Relaxed surfaces of SnO2 (Pa-3)

Miller indices refer to the conventional cell with roughly a = 5.1 Å. A slab's termination, or an adsorbate's site, needn't be the most stable one. Unless it was free, the lattice is the bulk crystal's, which may come from another functional.

A (111) slab (32 O and 16 Sn atoms), relaxed in r2SCAN:
48
Lattice="7.2173 0 0 3.6087 6.2504 0 0 0 25.1207" pbc="T T F"
O 4.758 0.657 7.068
O 1.799 1.801 7.068
O 4.269 3.792 7.068
O 7.217 4.167 7.791
Sn 3.609 2.083 7.902
O 0 0 8.06
Sn 7.422 2.09 8.209
Sn 5.316 5.028 8.209
Sn 8.914 5.383 8.209
O 2.965 0.238 9.078
O 5.528 2.449 9.078
O 2.333 3.563 9.078
O 7.929 1.678 10.149
O 4.706 4.795 10.149
O 9.017 6.028 10.149
O 7.217 4.167 10.931
Sn 3.549 0.005 11.062
O 3.609 2.083 11.088
Sn 5.439 3.071 11.062
Sn 1.838 3.175 11.062
Sn 0 0 11.153
O 1.799 0.281 12.138
O 6.074 1.417 12.138
O 2.953 4.552 12.138
O 8.36 2.75 12.982
O 5.419 3.886 12.982
O 7.873 5.865 12.982
O 3.609 2.083 14.032
Sn 7.217 4.167 13.968
Sn 5.379 0.992 14.059
Sn 1.779 1.096 14.059
Sn 3.669 4.162 14.059
O 0 0 14.19
O 6.506 2.489 14.972
O 9.026 4.39 14.972
O 6.12 5.622 14.972
O 4.885 0.604 16.043
O 1.689 1.718 16.043
O 4.252 3.928 16.043
Sn 7.012 2.077 16.911
Sn 9.13 5.034 16.911
Sn 5.51 5.389 16.911
O 7.217 4.167 17.06
Sn 3.609 2.083 17.219
O 0 0 17.33
O 2.948 0.375 18.052
O 5.419 2.366 18.052
O 2.459 3.51 18.052

A (201) slab (40 O and 20 Sn atoms), relaxed in r2SCAN:
60
Lattice="5.1034 0 0 0 11.4116 0 0 0 25.2826" pbc="T T F"
O 1.496 10.197 6.995
O 3.291 1.397 7.172
O 1.37 4.653 7.189
Sn 2.312 3.007 7.751
O 3.637 8.111 7.893
Sn 0.232 9.074 7.961
O 0.963 1.428 8.287
Sn 2.46 11.388 8.342
O 1.061 7.256 8.529
O 4.143 3.65 8.551
Sn 0.246 5.339 8.762
O 4.245 10.515 9.002
O 1.52 3.592 9.587
O 1.571 9.719 9.614
O 3.49 5.918 9.683
Sn 2.701 7.826 9.671
Sn 5.004 2.204 9.8
O 3.219 1.276 10.069
O 0.901 5.712 10.693
O 4.379 8.325 10.823
Sn 5.093 10.274 10.912
O 0.777 0.74 10.987
Sn 2.599 4.578 11.039
O 4.304 3.482 11.319
O 1.846 7.932 11.66
O 3.337 10.621 11.918
Sn 2.546 1.149 12.024
Sn 0.078 6.89 12.129
O 1.746 3.064 12.192
O 3.402 5.808 12.479
O 0.851 10.168 12.804
O 4.298 1.5 13.091
Sn 2.63 9.087 13.153
Sn 5.097 3.415 13.259
O 0.785 5.355 13.365
O 4.398 8.044 13.622
O 1.752 1.083 13.963
Sn 0.047 11.398 14.244
O 3.329 3.825 14.295
Sn 2.541 5.703 14.37
O 1.827 7.651 14.46
O 3.453 10.264 14.59
O 0.667 3.288 15.214
Sn 2.452 2.36 15.483
Sn 0.149 8.151 15.612
O 0.938 10.058 15.6
O 4.072 0.973 15.696
O 4.123 6.258 15.669
O 1.693 5.462 16.28
Sn 2.798 10.637 16.52
O 1.591 0.915 16.732
O 3.613 8.721 16.754
Sn 5.012 4.589 16.941
O 3.514 3.137 16.995
Sn 2.784 6.902 17.321
O 1.085 7.866 17.39
Sn 4.864 1.557 17.531
O 0.74 3.167 18.111
O 3.921 11.323 18.093
O 4.048 5.779 18.288

A (311) slab (56 O and 28 Sn atoms), relaxed in r2SCAN:
84
Lattice="7.2173 0 0 3.6087 11.9686 0 0 0 25.5448" pbc="T T F"
O 5.18 11.126 7.124
O 3.196 4.787 7.241
O 6.902 8.999 7.849
O 4.157 0.644 7.934
O 5.518 3.164 8.021
Sn 6.932 10.892 8.215
Sn 4.955 5.012 8.315
O 6.994 5.802 8.256
O 4.846 7.037 8.304
Sn 1.718 5.345 8.357
Sn 3.803 11.087 8.466
O 9.001 7.401 8.706
O 7.077 1.061 8.894
O 9.194 10.554 9.065
Sn 5.114 1.718 9.314
Sn 6.939 7.641 9.293
O 8.252 3.777 9.534
O 4.383 9.514 9.624
Sn 3.557 7.627 9.742
O 5.642 11.771 9.712
O 3.162 5.548 9.821
Sn 1.448 1.836 9.964
O 3.381 2.62 10.078
O 5.406 4.548 10.342
O 7.159 9.594 10.52
O 5.436 7.405 10.76
O 4.672 0.421 11.036
O 7.91 6.313 11.099
Sn 8.979 10.394 11.144
O 6.817 2.34 11.169
Sn 5.383 10.318 11.247
Sn 3.626 4.325 11.34
Sn 7.219 4.415 11.25
O 9.666 8.419 11.285
O 3.59 11.339 11.562
O 1.822 1.339 11.903
O 1.813 4.038 12.294
O 3.602 6.114 12.415
O 4.738 9.06 12.707
Sn 3.609 1.088 12.772
Sn 7.217 1.088 12.772
O 4.311 3.034 12.751
O 6.088 5.085 12.838
Sn 5.413 7.072 12.772
Sn 9.022 7.072 12.772
O 6.515 11.111 12.793
O 7.224 8.031 13.13
O 9.013 10.106 13.251
O 5.395 0.837 13.642
O 7.236 2.806 13.983
Sn 7.2 9.819 14.205
Sn 5.443 3.827 14.298
O 8.378 5.726 14.26
Sn 3.607 9.73 14.295
Sn 1.847 3.751 14.401
O 2.916 7.832 14.446
O 4.009 11.805 14.375
O 2.545 1.755 14.509
O 5.39 6.74 14.785
O 3.667 4.551 15.025
O 5.42 9.597 15.203
O 7.445 11.524 15.466
Sn 5.769 0.34 15.581
O 7.664 8.596 15.724
O 5.184 2.373 15.833
Sn 7.269 6.517 15.803
O 6.443 4.63 15.921
O 9.791 10.368 16.011
Sn 2.103 0.458 16.231
Sn 3.887 6.504 16.252
O 1.632 3.59 16.48
O 7.357 1.115 16.65
O 9.042 6.743 16.839
Sn 7.023 3.057 17.079
O 5.98 7.108 17.241
Sn 9.108 8.799 17.188
Sn 5.871 9.133 17.23
Sn 3.894 3.253 17.33
O 3.832 8.343 17.288
O 5.308 10.981 17.524
O 3.06 1.532 17.611
O 3.924 5.146 17.696
O 7.63 9.358 18.304
O 5.646 3.019 18.421
